Relaxed structures from a DFT study of Al on Cu's site at the coherent twin boundary on (111) in Cu (Fm-3m)

They can include metastable forms and reference structures, such as a clean host or a free molecule. Learned potentials proposed many of the starting structures, and made any amorphous part.

A guest at one site (AlCu191), relaxed in r2SCAN:
192
Lattice="7.5852 -4.3793 0 0 8.7586 0 0 0 33.0426" pbc="T T T"
Cu 2.528 1.46 2.046
Cu 5.057 -2.92 2.053
Cu 1.265 -0.73 2.05
Cu 3.792 -0.73 2.05
Cu 6.319 -0.729 2.052
Cu 0 1.461 2.05
Cu 5.057 1.461 2.05
Cu 1.264 3.649 2.05
Cu 3.793 3.649 2.05
Cu 6.323 3.65 2.052
Cu 0 5.839 2.053
Cu 2.528 5.837 2.052
Cu 6.323 -3.647 4.116
Cu 5.054 -1.459 4.116
Cu 7.581 -1.457 4.113
Cu 1.265 0.73 4.11
Cu 3.792 0.73 4.11
Cu 6.319 0.732 4.116
Cu 2.528 2.919 4.11
Cu 5.061 2.922 4.113
Cu 1.263 5.106 4.116
Cu 3.794 5.106 4.116
Cu 0.003 7.3 4.116
Cu 2.528 7.294 4.113
Cu 6.316 -2.186 6.179
Cu 0 0 6.18
Cu 2.528 -0.009 6.172
Cu 5.056 0 6.18
Cu 7.58 0.003 6.179
Cu 1.257 2.194 6.172
Cu 3.8 2.194 6.172
Cu 6.326 2.193 6.179
Cu 2.528 4.379 6.18
Cu 5.062 4.382 6.179
Cu 1.265 6.563 6.179
Cu 3.792 6.563 6.179
Cu 5.057 -2.92 8.255
Cu 7.572 -2.919 8.255
Cu 3.799 -0.742 8.255
Cu 6.323 -0.731 8.255
Al 2.528 1.46 8.255
Cu 5.07 1.46 8.255
Cu 6.319 3.648 8.255
Cu 1.257 3.66 8.255
Cu 3.8 3.66 8.255
Cu 0 5.839 8.255
Cu 2.528 5.841 8.255
Cu 1.258 8.017 8.255
Cu 6.316 -2.186 10.331
Cu 0 0 10.33
Cu 2.528 -0.009 10.338
Cu 5.056 0 10.33
Cu 7.58 0.003 10.331
Cu 1.257 2.194 10.338
Cu 3.8 2.194 10.338
Cu 6.326 2.193 10.331
Cu 2.528 4.379 10.33
Cu 5.062 4.382 10.331
Cu 1.265 6.563 10.331
Cu 3.792 6.563 10.331
Cu 6.323 -3.647 12.394
Cu 5.054 -1.459 12.394
Cu 7.581 -1.457 12.398
Cu 1.265 0.73 12.4
Cu 3.792 0.73 12.4
Cu 6.319 0.732 12.394
Cu 2.528 2.919 12.4
Cu 5.061 2.922 12.398
Cu 1.263 5.106 12.394
Cu 3.794 5.106 12.394
Cu 0.003 7.3 12.394
Cu 2.528 7.294 12.398
Cu 5.057 -2.92 14.457
Cu 1.265 -0.73 14.46
Cu 3.792 -0.73 14.46
Cu 6.319 -0.729 14.459
Cu 0 1.461 14.46
Cu 2.528 1.46 14.464
Cu 5.057 1.461 14.46
Cu 1.264 3.649 14.46
Cu 3.793 3.649 14.46
Cu 6.323 3.65 14.459
Cu 0 5.839 14.457
Cu 2.528 5.837 14.459
Cu 3.792 -2.19 16.521
Cu 6.321 -2.189 16.521
Cu 0 0 16.522
Cu 2.528 -0.001 16.524
Cu 5.056 0 16.522
Cu 1.264 2.19 16.524
Cu 3.793 2.19 16.524
Cu 6.321 2.19 16.521
Cu -0.001 4.379 16.521
Cu 2.528 4.379 16.522
Cu 5.057 4.379 16.521
Cu 1.264 6.568 16.521
Cu 6.321 -3.649 18.584
Cu 2.528 -1.46 18.585
Cu 5.057 -1.46 18.584
Cu 1.264 0.73 18.585
Cu 3.793 0.73 18.585
Cu 6.321 0.73 18.584
Cu -0.001 2.92 18.585
Cu 2.528 2.92 18.585
Cu 5.057 2.92 18.585
Cu 1.264 5.109 18.584
Cu 3.793 5.109 18.584
Cu 0 7.299 18.584
Cu 5.057 -2.92 20.647
Cu 1.264 -0.73 20.647
Cu 3.793 -0.73 20.647
Cu 6.321 -0.73 20.647
Cu 0 1.46 20.647
Cu 2.528 1.46 20.647
Cu 5.057 1.46 20.647
Cu 1.264 3.649 20.647
Cu 3.793 3.649 20.647
Cu 6.321 3.65 20.647
Cu 0 5.839 20.647
Cu 2.528 5.839 20.647
Cu 3.793 -2.19 22.709
Cu 6.321 -2.19 22.709
Cu 0 0 22.709
Cu 2.528 0 22.709
Cu 5.057 0 22.709
Cu 1.264 2.19 22.709
Cu 3.793 2.19 22.709
Cu 6.321 2.19 22.709
Cu 0 4.379 22.709
Cu 2.528 4.379 22.709
Cu 5.057 4.379 22.709
Cu 1.264 6.569 22.709
Cu 6.321 -3.65 24.776
Cu 2.528 -1.459 24.776
Cu 5.057 -1.46 24.776
Cu 1.264 0.73 24.776
Cu 3.793 0.73 24.776
Cu 6.321 0.73 24.776
Cu 0 2.919 24.776
Cu 2.528 2.92 24.776
Cu 5.056 2.919 24.776
Cu 1.264 5.109 24.776
Cu 3.792 5.109 24.776
Cu 0 7.299 24.776
Cu 3.793 -2.19 26.844
Cu 6.321 -2.19 26.844
Cu 0 0 26.844
Cu 2.528 0 26.844
Cu 5.057 0 26.844
Cu 1.264 2.19 26.844
Cu 3.793 2.19 26.844
Cu 6.321 2.19 26.844
Cu 0 4.379 26.844
Cu 2.528 4.379 26.844
Cu 5.057 4.379 26.844
Cu 1.264 6.569 26.844
Cu 5.057 -2.92 28.905
Cu 1.264 -0.73 28.906
Cu 3.793 -0.73 28.906
Cu 6.321 -0.73 28.905
Cu 0 1.46 28.906
Cu 2.528 1.46 28.905
Cu 5.057 1.46 28.906
Cu 1.264 3.649 28.906
Cu 3.793 3.649 28.906
Cu 6.321 3.65 28.905
Cu 0 5.839 28.905
Cu 2.528 5.839 28.905
Cu 6.321 -3.649 30.968
Cu 2.528 -1.46 30.968
Cu 5.057 -1.46 30.968
Cu 1.264 0.73 30.968
Cu 3.793 0.73 30.968
Cu 6.321 0.73 30.968
Cu -0.001 2.92 30.968
Cu 2.528 2.92 30.968
Cu 5.057 2.92 30.968
Cu 1.264 5.109 30.968
Cu 3.793 5.109 30.968
Cu 0 7.299 30.968
Cu 3.792 -2.19 33.032
Cu 6.321 -2.189 33.032
Cu 0 0 33.03
Cu 2.528 -0.001 33.029
Cu 5.056 0 33.03
Cu 1.264 2.19 33.029
Cu 3.793 2.19 33.029
Cu 6.321 2.19 33.032
Cu -0.001 4.379 33.032
Cu 2.528 4.379 33.03
Cu 5.057 4.379 33.032
Cu 1.264 6.568 33.032

A guest at one site (AlCu191), relaxed in r2SCAN:
192
Lattice="7.5852 -4.3793 0 0 8.7586 0 0 0 33.0426" pbc="T T T"
Cu 5.052 -2.917 2.047
Cu 1.263 -0.729 2.044
Cu 0 1.459 2.044
Cu 2.533 1.462 2.047
Cu 6.322 3.65 2.044
Cu 0 5.834 2.047
Cu 3.791 -0.727 2.052
Cu 6.32 -0.733 2.052
Cu 5.06 1.46 2.052
Cu 1.265 3.646 2.052
Cu 3.795 3.652 2.052
Cu 2.525 5.839 2.052
Cu 6.314 -3.645 4.106
Cu 2.527 -1.459 4.115
Cu 5.051 -1.458 4.117
Cu 1.272 0.734 4.106
Cu 3.797 0.734 4.117
Cu 6.322 0.724 4.117
Cu 0 2.918 4.115
Cu 2.534 2.922 4.117
Cu 5.058 2.92 4.115
Cu 1.263 5.103 4.117
Cu 3.788 5.113 4.117
Cu 0 7.29 4.106
Cu 3.793 -2.19 6.186
Cu 6.314 -2.178 6.186
Al 0 0 6.193
Cu 2.542 0 6.186
Cu 5.057 0 6.186
Cu 1.271 2.201 6.186
Cu 3.793 2.19 6.186
Cu 6.314 2.178 6.186
Cu 0 4.379 6.186
Cu 2.528 4.379 6.186
Cu 5.044 4.379 6.186
Cu 1.271 6.558 6.186
Cu 5.058 -2.92 8.264
Cu 1.273 -0.735 8.273
Cu 3.797 -0.733 8.261
Cu 6.322 -0.724 8.261
Cu 0 1.471 8.273
Cu 2.527 1.459 8.264
Cu 5.051 1.457 8.261
Cu 3.788 3.646 8.261
Cu 6.312 3.644 8.273
Cu 1.264 3.655 8.261
Cu 0 5.841 8.264
Cu 2.534 5.837 8.261
Cu 3.791 -2.189 10.333
Cu 6.319 -2.188 10.335
Cu 0 0 10.338
Cu 2.531 0.001 10.335
Cu 5.057 0 10.332
Cu 1.266 2.191 10.335
Cu 3.795 2.191 10.333
Cu 6.321 2.187 10.335
Cu 0 4.377 10.333
Cu 2.528 4.379 10.332
Cu 5.055 4.381 10.335
Cu 1.264 6.566 10.335
Cu 6.32 -3.649 12.397
Cu 2.527 -1.459 12.396
Cu 5.055 -1.46 12.396
Cu 1.265 0.73 12.397
Cu 3.793 0.731 12.396
Cu 6.321 0.729 12.396
Cu 0 2.918 12.396
Cu 2.53 2.92 12.396
Cu 5.058 2.92 12.396
Cu 1.264 5.108 12.396
Cu 3.792 5.11 12.396
Cu 0 7.298 12.397
Cu 5.056 -2.919 14.459
Cu 1.264 -0.73 14.459
Cu 3.792 -0.73 14.458
Cu 6.321 -0.73 14.458
Cu 0 1.46 14.459
Cu 2.529 1.46 14.459
Cu 5.057 1.46 14.458
Cu 1.264 3.649 14.458
Cu 3.793 3.65 14.458
Cu 6.321 3.65 14.459
Cu 0 5.839 14.459
Cu 2.528 5.839 14.458
Cu 3.793 -2.19 16.521
Cu 6.321 -2.19 16.521
Cu 0 0 16.521
Cu 2.528 0 16.521
Cu 5.057 0 16.52
Cu 1.264 2.19 16.521
Cu 3.793 2.19 16.521
Cu 6.321 2.19 16.521
Cu 0 4.379 16.521
Cu 2.528 4.379 16.52
Cu 5.057 4.379 16.521
Cu 1.264 6.569 16.521
Cu 6.321 -3.649 18.583
Cu 2.529 -1.46 18.583
Cu 5.057 -1.46 18.583
Cu 1.264 0.73 18.583
Cu 3.793 0.73 18.583
Cu 6.321 0.73 18.583
Cu 0 2.92 18.583
Cu 2.528 2.92 18.583
Cu 5.057 2.919 18.583
Cu 1.264 5.109 18.583
Cu 3.792 5.109 18.583
Cu 0 7.299 18.583
Cu 5.057 -2.92 20.645
Cu 1.264 -0.73 20.645
Cu 3.793 -0.73 20.646
Cu 6.321 -0.73 20.646
Cu 0 1.46 20.645
Cu 2.528 1.46 20.645
Cu 5.057 1.46 20.646
Cu 1.264 3.65 20.646
Cu 3.793 3.649 20.646
Cu 6.321 3.649 20.645
Cu 0 5.839 20.645
Cu 2.529 5.839 20.646
Cu 3.793 -2.19 22.707
Cu 6.321 -2.19 22.707
Cu 0 0 22.707
Cu 2.528 0 22.707
Cu 5.057 0 22.708
Cu 1.264 2.189 22.707
Cu 3.792 2.19 22.707
Cu 6.321 2.19 22.707
Cu 0 4.379 22.707
Cu 2.528 4.379 22.708
Cu 5.057 4.379 22.707
Cu 1.264 6.569 22.707
Cu 6.321 -3.649 24.774
Cu 2.529 -1.46 24.774
Cu 5.057 -1.46 24.775
Cu 1.264 0.73 24.774
Cu 3.792 0.73 24.775
Cu 6.321 0.73 24.775
Cu 0 2.92 24.774
Cu 2.528 2.919 24.775
Cu 5.057 2.919 24.774
Cu 1.264 5.109 24.775
Cu 3.793 5.109 24.775
Cu 0 7.299 24.774
Cu 3.792 -2.19 26.842
Cu 6.321 -2.19 26.842
Cu 0 0 26.841
Cu 2.528 0 26.842
Cu 5.057 0 26.842
Cu 1.264 2.19 26.842
Cu 3.793 2.19 26.842
Cu 6.321 2.19 26.842
Cu 0 4.379 26.842
Cu 2.528 4.379 26.842
Cu 5.057 4.379 26.842
Cu 1.264 6.569 26.842
Cu 5.056 -2.919 28.903
Cu 1.264 -0.73 28.903
Cu 3.793 -0.73 28.904
Cu 6.321 -0.73 28.904
Cu 0 1.46 28.903
Cu 2.529 1.46 28.903
Cu 5.057 1.46 28.904
Cu 1.264 3.649 28.904
Cu 3.793 3.65 28.904
Cu 6.321 3.65 28.903
Cu 0 5.838 28.903
Cu 2.528 5.839 28.904
Cu 6.32 -3.649 30.965
Cu 2.528 -1.459 30.965
Cu 5.056 -1.46 30.967
Cu 1.265 0.73 30.965
Cu 3.793 0.731 30.967
Cu 6.321 0.729 30.967
Cu 0 2.919 30.965
Cu 2.529 2.92 30.967
Cu 5.057 2.92 30.965
Cu 1.264 5.108 30.967
Cu 3.792 5.11 30.967
Cu 0 7.298 30.965
Cu 3.79 -2.188 33.03
Cu 6.32 -2.19 33.028
Cu 0 0 33.023
Cu 2.529 0.001 33.028
Cu 5.057 0 33.031
Cu 1.265 2.189 33.028
Cu 3.795 2.191 33.03
Cu 6.322 2.189 33.028
Cu 0 4.376 33.03
Cu 2.528 4.379 33.031
Cu 5.057 4.38 33.028
Cu 1.264 6.568 33.028

A guest at one site (AlCu191), relaxed in r2SCAN:
192
Lattice="7.5852 -4.3793 0 0 8.7586 0 0 0 33.0426" pbc="T T T"
Cu 7.577 -2.915 2.04
Cu 2.536 1.464 2.04
Cu 1.264 8.02 2.04
Cu 5.052 -2.916 2.053
Cu 3.791 -0.729 2.05
Cu 6.316 -0.728 2.053
Cu 5.061 1.463 2.053
Cu 1.264 3.648 2.05
Cu 3.798 3.651 2.053
Cu 6.322 3.65 2.05
Cu 0.001 5.833 2.053
Cu 2.527 5.833 2.053
Cu 5.057 -1.46 4.123
Cu 7.579 -1.449 4.123
Al 1.264 0.73 4.123
Cu 3.805 0.73 4.123
Cu 6.321 0.73 4.123
Cu 2.535 2.93 4.123
Cu 5.057 2.92 4.123
Cu 7.579 2.908 4.123
Cu 1.264 5.109 4.123
Cu 3.793 5.109 4.123
Cu 6.308 5.109 4.123
Cu 2.535 7.288 4.123
Cu 3.798 -2.192 6.192
Cu 6.322 -2.19 6.195
Cu 2.536 -0.005 6.205
Cu 5.061 -0.004 6.192
Cu 1.264 2.199 6.205
Cu 3.792 2.189 6.195
Cu 6.316 2.188 6.192
Cu 0.001 4.385 6.192
Cu 2.527 4.385 6.192
Cu 5.052 4.376 6.192
Cu 7.577 4.375 6.205
Cu 1.264 6.57 6.195
Cu 1.264 -0.729 8.27
Cu 3.797 -0.732 8.268
Cu 6.324 -0.73 8.263
Cu 0.001 1.459 8.27
Cu 2.527 1.459 8.27
Cu 5.055 1.457 8.263
Cu 7.584 1.462 8.263
Cu 3.79 3.649 8.263
Cu 6.317 3.647 8.268
Cu 1.264 3.654 8.268
Cu 2.53 5.842 8.263
Cu 5.058 5.837 8.263
Cu 3.793 -2.19 10.333
Cu 6.32 -2.189 10.333
Cu 2.529 -0.001 10.335
Cu 5.058 0 10.333
Cu 1.264 2.191 10.335
Cu 3.793 2.19 10.333
Cu 6.321 2.189 10.333
Cu -0.001 4.38 10.333
Cu 2.529 4.38 10.333
Cu 5.056 4.38 10.333
Cu 7.584 4.379 10.335
Cu 1.264 6.568 10.333
Cu 6.321 -3.649 12.395
Cu 2.528 -1.46 12.395
Cu 5.056 -1.459 12.394
Cu 1.264 0.73 12.395
Cu 3.793 0.73 12.395
Cu 6.321 0.73 12.395
Cu 0 2.92 12.395
Cu 2.529 2.92 12.395
Cu 5.057 2.92 12.394
Cu 1.264 5.109 12.394
Cu 3.793 5.109 12.395
Cu 0 7.298 12.395
Cu 5.057 -2.919 14.457
Cu 1.264 -0.73 14.457
Cu 3.792 -0.73 14.457
Cu 6.321 -0.73 14.457
Cu 0 1.46 14.457
Cu 2.528 1.46 14.457
Cu 5.057 1.46 14.457
Cu 1.264 3.649 14.457
Cu 3.793 3.649 14.457
Cu 6.321 3.649 14.457
Cu 0 5.839 14.457
Cu 2.528 5.839 14.457
Cu 3.793 -2.19 16.519
Cu 6.321 -2.19 16.519
Cu 0 0 16.519
Cu 2.528 0 16.519
Cu 5.057 0 16.519
Cu 1.264 2.19 16.519
Cu 3.792 2.19 16.519
Cu 6.321 2.19 16.519
Cu 0 4.379 16.519
Cu 2.528 4.379 16.519
Cu 5.057 4.379 16.519
Cu 1.264 6.569 16.519
Cu 6.321 -3.649 18.582
Cu 2.528 -1.46 18.582
Cu 5.057 -1.46 18.581
Cu 1.264 0.73 18.582
Cu 3.792 0.73 18.582
Cu 6.321 0.73 18.582
Cu 0 2.919 18.582
Cu 2.528 2.919 18.582
Cu 5.057 2.919 18.581
Cu 1.264 5.109 18.581
Cu 3.793 5.109 18.582
Cu 0 7.299 18.582
Cu 5.057 -2.919 20.644
Cu 1.264 -0.73 20.644
Cu 3.793 -0.73 20.644
Cu 6.321 -0.73 20.644
Cu 0 1.46 20.644
Cu 2.528 1.46 20.644
Cu 5.057 1.46 20.644
Cu 1.264 3.65 20.644
Cu 3.793 3.649 20.644
Cu 6.321 3.649 20.644
Cu 0 5.839 20.644
Cu 2.528 5.839 20.644
Cu 3.793 -2.19 22.705
Cu 6.321 -2.19 22.706
Cu 0 0 22.705
Cu 2.528 0 22.705
Cu 5.057 0 22.705
Cu 1.264 2.19 22.705
Cu 3.793 2.19 22.706
Cu 6.321 2.19 22.705
Cu 0 4.379 22.705
Cu 2.528 4.379 22.705
Cu 5.057 4.379 22.705
Cu 1.264 6.569 22.706
Cu 6.321 -3.649 24.773
Cu 2.528 -1.46 24.773
Cu 5.057 -1.46 24.773
Cu 1.264 0.73 24.772
Cu 3.793 0.73 24.773
Cu 6.321 0.73 24.772
Cu 0 2.919 24.773
Cu 2.529 2.919 24.773
Cu 5.057 2.92 24.773
Cu 1.264 5.109 24.773
Cu 3.793 5.109 24.772
Cu 0 7.299 24.773
Cu 3.792 -2.19 26.84
Cu 6.32 -2.189 26.839
Cu 0 0 26.839
Cu 2.528 0 26.839
Cu 5.057 0 26.84
Cu 1.264 2.189 26.839
Cu 3.793 2.19 26.839
Cu 6.321 2.19 26.84
Cu 0 4.379 26.84
Cu 2.529 4.379 26.84
Cu 5.057 4.38 26.84
Cu 1.264 6.568 26.839
Cu 5.056 -2.919 28.902
Cu 1.264 -0.731 28.9
Cu 3.792 -0.729 28.901
Cu 6.32 -0.73 28.902
Cu -0.001 1.46 28.9
Cu 2.529 1.46 28.9
Cu 5.057 1.461 28.902
Cu 1.264 3.649 28.901
Cu 3.794 3.65 28.902
Cu 6.322 3.65 28.901
Cu 0 5.838 28.902
Cu 2.528 5.838 28.902
Cu 6.321 -3.648 30.963
Cu 5.054 -1.458 30.965
Cu 7.584 -1.46 30.963
Cu 1.264 0.73 30.958
Cu 3.793 0.731 30.963
Cu 6.321 0.73 30.967
Cu 2.529 2.919 30.963
Cu 5.059 2.921 30.965
Cu 1.264 5.106 30.965
Cu 3.793 5.109 30.967
Cu 0.001 7.298 30.963
Cu 2.528 7.298 30.963
Cu 6.316 -2.187 33.025
Cu 0.001 0 33.021
Cu 2.528 0 33.021
Cu 5.055 0.003 33.03
Cu 7.584 -0.003 33.03
Cu 1.264 2.189 33.021
Cu 3.797 2.192 33.025
Cu 6.324 2.19 33.03
Cu 2.53 4.376 33.03
Cu 5.059 4.382 33.03
Cu 1.264 6.564 33.025
Cu 3.789 6.569 33.03

A guest at one site (AlCu191), relaxed in r2SCAN:
192
Lattice="7.5852 -4.3793 0 0 8.7586 0 0 0 33.0426" pbc="T T T"
Cu 5.057 -2.92 2.059
Cu 7.573 -2.919 2.059
Cu 3.799 -0.741 2.059
Cu 6.321 -0.73 2.059
Al 2.528 1.46 2.059
Cu 5.069 1.46 2.059
Cu 6.321 3.649 2.059
Cu 1.258 3.66 2.059
Cu 3.799 3.66 2.059
Cu 0 5.839 2.059
Cu 2.528 5.839 2.059
Cu 1.258 8.018 2.059
Cu 2.528 -1.459 4.132
Cu 5.062 -1.462 4.129
Cu 1.256 0.725 4.142
Cu 3.8 0.725 4.142
Cu 6.325 0.726 4.129
Cu 0.001 2.919 4.132
Cu 2.528 2.928 4.142
Cu 5.056 2.919 4.132
Cu 7.58 2.918 4.129
Cu 1.265 5.115 4.129
Cu 3.792 5.115 4.129
Cu 6.317 5.106 4.129
Cu 3.794 -2.187 6.194
Cu 6.323 -2.192 6.194
Cu 2.528 0.001 6.202
Cu 5.061 -0.003 6.199
Cu 1.265 2.189 6.202
Cu 3.792 2.189 6.202
Cu 6.319 2.187 6.194
Cu 0.003 4.379 6.194
Cu 2.528 4.385 6.199
Cu 5.054 4.379 6.194
Cu 7.581 4.377 6.199
Cu 1.263 6.572 6.194
Cu 5.057 -2.92 8.262
Cu 1.263 -0.73 8.265
Cu 3.793 -0.73 8.265
Cu 6.323 -0.731 8.263
Cu 0 1.459 8.265
Cu 2.528 1.46 8.27
Cu 5.057 1.459 8.265
Cu 1.265 3.65 8.265
Cu 3.792 3.65 8.265
Cu 6.319 3.648 8.263
Cu 0 5.839 8.262
Cu 2.528 5.842 8.263
Cu 3.793 -2.19 10.331
Cu 6.321 -2.19 10.331
Cu -0.001 0 10.331
Cu 2.528 -0.001 10.333
Cu 5.057 0 10.331
Cu 1.264 2.19 10.333
Cu 3.793 2.19 10.333
Cu 6.321 2.19 10.331
Cu 0 4.38 10.331
Cu 2.528 4.38 10.331
Cu 5.057 4.38 10.331
Cu 1.264 6.569 10.331
Cu 6.321 -3.649 12.393
Cu 2.528 -1.46 12.393
Cu 5.057 -1.46 12.393
Cu 1.264 0.73 12.393
Cu 3.793 0.73 12.393
Cu 6.321 0.73 12.393
Cu -0.001 2.92 12.393
Cu 2.528 2.92 12.393
Cu 5.057 2.92 12.393
Cu 1.264 5.109 12.393
Cu 3.793 5.109 12.393
Cu 0 7.299 12.393
Cu 5.057 -2.92 14.456
Cu 1.264 -0.73 14.455
Cu 3.792 -0.73 14.455
Cu 6.321 -0.73 14.455
Cu 0 1.46 14.455
Cu 2.528 1.46 14.455
Cu 5.057 1.46 14.455
Cu 1.264 3.649 14.455
Cu 3.793 3.649 14.455
Cu 6.321 3.65 14.455
Cu 0 5.839 14.456
Cu 2.528 5.839 14.455
Cu 3.793 -2.19 16.518
Cu 6.321 -2.19 16.518
Cu 0 0 16.517
Cu 2.528 0 16.518
Cu 5.057 0 16.517
Cu 1.264 2.19 16.518
Cu 3.793 2.19 16.518
Cu 6.321 2.19 16.518
Cu 0 4.379 16.518
Cu 2.528 4.379 16.517
Cu 5.057 4.379 16.518
Cu 1.264 6.569 16.518
Cu 6.321 -3.65 18.58
Cu 2.528 -1.46 18.58
Cu 5.057 -1.46 18.58
Cu 1.264 0.73 18.58
Cu 3.792 0.73 18.58
Cu 6.321 0.73 18.58
Cu 0 2.919 18.58
Cu 2.528 2.919 18.58
Cu 5.057 2.919 18.58
Cu 1.264 5.109 18.58
Cu 3.792 5.109 18.58
Cu 0 7.299 18.58
Cu 5.057 -2.92 20.642
Cu 1.264 -0.73 20.642
Cu 3.793 -0.73 20.642
Cu 6.321 -0.73 20.642
Cu 0 1.46 20.642
Cu 2.528 1.46 20.642
Cu 5.057 1.46 20.642
Cu 1.264 3.649 20.642
Cu 3.793 3.649 20.642
Cu 6.321 3.649 20.642
Cu 0 5.839 20.642
Cu 2.528 5.839 20.642
Cu 3.793 -2.19 22.703
Cu 6.321 -2.19 22.703
Cu 0 0 22.704
Cu 2.528 0 22.704
Cu 5.057 0 22.704
Cu 1.264 2.19 22.704
Cu 3.793 2.19 22.704
Cu 6.321 2.19 22.703
Cu 0 4.38 22.703
Cu 2.528 4.379 22.704
Cu 5.057 4.38 22.703
Cu 1.264 6.569 22.703
Cu 6.321 -3.649 24.771
Cu 2.528 -1.461 24.77
Cu 5.056 -1.46 24.771
Cu 1.264 0.73 24.77
Cu 3.792 0.73 24.77
Cu 6.321 0.73 24.771
Cu -0.001 2.92 24.77
Cu 2.528 2.919 24.77
Cu 5.057 2.92 24.77
Cu 1.264 5.109 24.771
Cu 3.793 5.109 24.771
Cu 0 7.299 24.771
Cu 6.32 -2.189 26.839
Cu 0.001 0 26.837
Cu 2.528 -0.001 26.836
Cu 5.056 0 26.837
Cu 7.584 0 26.839
Cu 1.264 2.19 26.836
Cu 3.793 2.19 26.836
Cu 6.322 2.19 26.839
Cu 2.528 4.379 26.837
Cu 5.058 4.379 26.839
Cu 1.265 6.568 26.839
Cu 3.792 6.568 26.839
Cu 5.057 -2.92 28.902
Cu 1.265 -0.731 28.899
Cu 3.792 -0.731 28.899
Cu 6.318 -0.728 28.901
Cu 0 1.461 28.899
Cu 2.528 1.46 28.893
Cu 5.057 1.461 28.899
Cu 1.263 3.649 28.899
Cu 3.794 3.649 28.899
Cu 6.324 3.651 28.901
Cu 0 5.839 28.902
Cu 2.528 5.836 28.901
Cu 6.323 -3.647 30.966
Cu 5.053 -1.459 30.966
Cu 7.58 -1.457 30.96
Cu 1.265 0.73 30.957
Cu 3.792 0.73 30.957
Cu 6.319 0.733 30.966
Cu 2.528 2.919 30.957
Cu 5.061 2.922 30.96
Cu 1.263 5.106 30.966
Cu 3.794 5.106 30.966
Cu 0.003 7.299 30.966
Cu 2.528 7.293 30.96
Cu 6.317 -2.186 33.031
Cu 0.001 0.001 33.028
Cu 2.528 -0.009 33.018
Cu 5.056 0.001 33.028
Cu 7.58 0.002 33.031
Cu 1.257 2.194 33.018
Cu 3.8 2.194 33.018
Cu 6.325 2.193 33.031
Cu 2.528 4.378 33.028
Cu 5.062 4.381 33.031
Cu 1.265 6.563 33.031
Cu 3.792 6.563 33.031
